Relaxed structures from a DFT study of the reaction I* + H* → HI(g) (recombinative desorption) at the two atoms of one dimer (Ge-I and Ge-H) on otherwise clean Si(001)-2×1

They can include metastable forms and reference structures, such as a clean host or a free molecule. Learned potentials proposed many of the starting structures, and made any amorphous part.

A slab (Ge2H33ISi110), relaxed in r2SCAN+rVV10 with the first 64 atoms held:
146
Lattice="15.3748 0 0 0 15.3748 0 0 0 25" pbc="T T F"
H 1.922 0.789 6
H 5.766 0.789 6
H 9.609 0.789 6
H 13.453 0.789 6
H 1.922 3.055 6
H 5.766 3.055 6
H 9.609 3.055 6
H 13.453 3.055 6
H 1.922 4.633 6
H 5.766 4.633 6
H 9.609 4.633 6
H 13.453 4.633 6
H 1.922 6.899 6
H 5.766 6.899 6
H 9.609 6.899 6
H 13.453 6.899 6
H 1.922 8.476 6
H 5.766 8.476 6
H 9.609 8.476 6
H 13.453 8.476 6
H 1.922 10.742 6
H 5.766 10.742 6
H 9.609 10.742 6
H 13.453 10.742 6
H 1.922 12.32 6
H 5.766 12.32 6
H 9.609 12.32 6
H 13.453 12.32 6
H 1.922 14.586 6
H 5.766 14.586 6
H 9.609 14.586 6
H 13.453 14.586 6
Si 1.922 1.922 6.968
Si 5.766 1.922 6.968
Si 9.609 1.922 6.968
Si 13.453 1.922 6.968
Si 1.922 5.766 6.968
Si 5.766 5.766 6.968
Si 9.609 5.766 6.968
Si 13.453 5.766 6.968
Si 1.922 9.609 6.968
Si 5.766 9.609 6.968
Si 9.609 9.609 6.968
Si 13.453 9.609 6.968
Si 1.922 13.453 6.968
Si 5.766 13.453 6.968
Si 9.609 13.453 6.968
Si 13.453 13.453 6.968
Si 0 1.922 8.327
Si 3.844 1.922 8.327
Si 7.687 1.922 8.327
Si 11.531 1.922 8.327
Si 0 5.766 8.327
Si 3.844 5.766 8.327
Si 7.687 5.766 8.327
Si 11.531 5.766 8.327
Si 0 9.609 8.327
Si 3.844 9.609 8.327
Si 7.687 9.609 8.327
Si 11.531 9.609 8.327
Si 0 13.453 8.327
Si 3.844 13.453 8.327
Si 7.687 13.453 8.327
Si 11.531 13.453 8.327
Si 3.908 0 9.681
Si 7.674 0 9.687
Si 11.597 0 9.682
Si 15.358 0 9.687
Si 3.86 3.842 9.682
Si 7.63 3.845 9.688
Si 11.547 3.842 9.685
Si 15.316 3.841 9.679
Si 3.906 7.687 9.683
Si 7.661 7.687 9.681
Si 11.587 7.687 9.682
Si 15.358 7.687 9.687
Si 3.86 11.533 9.682
Si 7.63 11.53 9.688
Si 11.547 11.533 9.685
Si 15.315 11.533 9.678
Si 1.954 0 10.941
Si 9.645 0 10.942
Si 1.892 3.843 10.94
Si 1.953 7.687 10.944
Si 9.628 7.687 10.934
Si 1.892 11.531 10.94
Si 9.586 3.847 10.956
Si 9.587 11.527 10.956
Si 5.793 0 11.141
Si 13.481 0 11.146
Si 5.734 3.841 11.137
Si 13.429 3.834 11.132
Si 5.789 7.688 11.146
Si 13.474 7.688 11.138
Si 5.735 11.534 11.137
Si 13.429 11.542 11.131
Si 1.922 1.922 12.267
Si 9.61 1.918 12.278
Si 1.923 5.764 12.27
Si 9.583 5.776 12.266
Si 1.923 9.611 12.27
Si 9.583 9.598 12.267
Si 1.921 13.452 12.267
Si 9.61 13.456 12.277
Si 5.761 1.92 12.548
Si 5.759 5.756 12.547
Si 13.468 5.754 12.533
Si 5.76 9.619 12.546
Si 13.467 9.621 12.532
Si 5.761 13.455 12.549
Si 13.451 1.921 12.556
Si 13.451 13.454 12.557
Si 3.736 1.818 13.805
Si 11.426 1.798 13.82
Si 0.108 2.029 13.804
Si 7.786 2.016 13.806
Si 0.108 5.652 13.803
Si 7.792 5.652 13.777
Si 11.431 5.778 13.759
Si 3.738 5.873 13.808
Si 3.738 9.504 13.807
Si 11.431 9.597 13.76
Si 0.107 9.722 13.803
Si 7.792 9.722 13.778
Si 0.107 13.345 13.804
Si 7.787 13.357 13.806
Si 3.735 13.561 13.804
Si 11.425 13.578 13.82
Si 0.993 0 14.536
Si 8.678 0 14.546
Si 2.852 3.846 14.544
Si 10.487 3.795 14.538
Si 0.988 7.687 14.527
Si 2.852 11.531 14.542
Si 10.488 11.58 14.539
Ge 8.29 7.687 14.946
Ge 10.783 7.688 15.058
Si 8.273 3.843 15.244
Si 8.275 11.531 15.246
Si 3.215 0.001 15.262
Si 10.903 0 15.288
Si 0.625 3.841 15.268
Si 3.207 7.689 15.261
Si 0.626 11.533 15.268
H 11.343 7.688 16.484
I 7.303 7.686 17.297
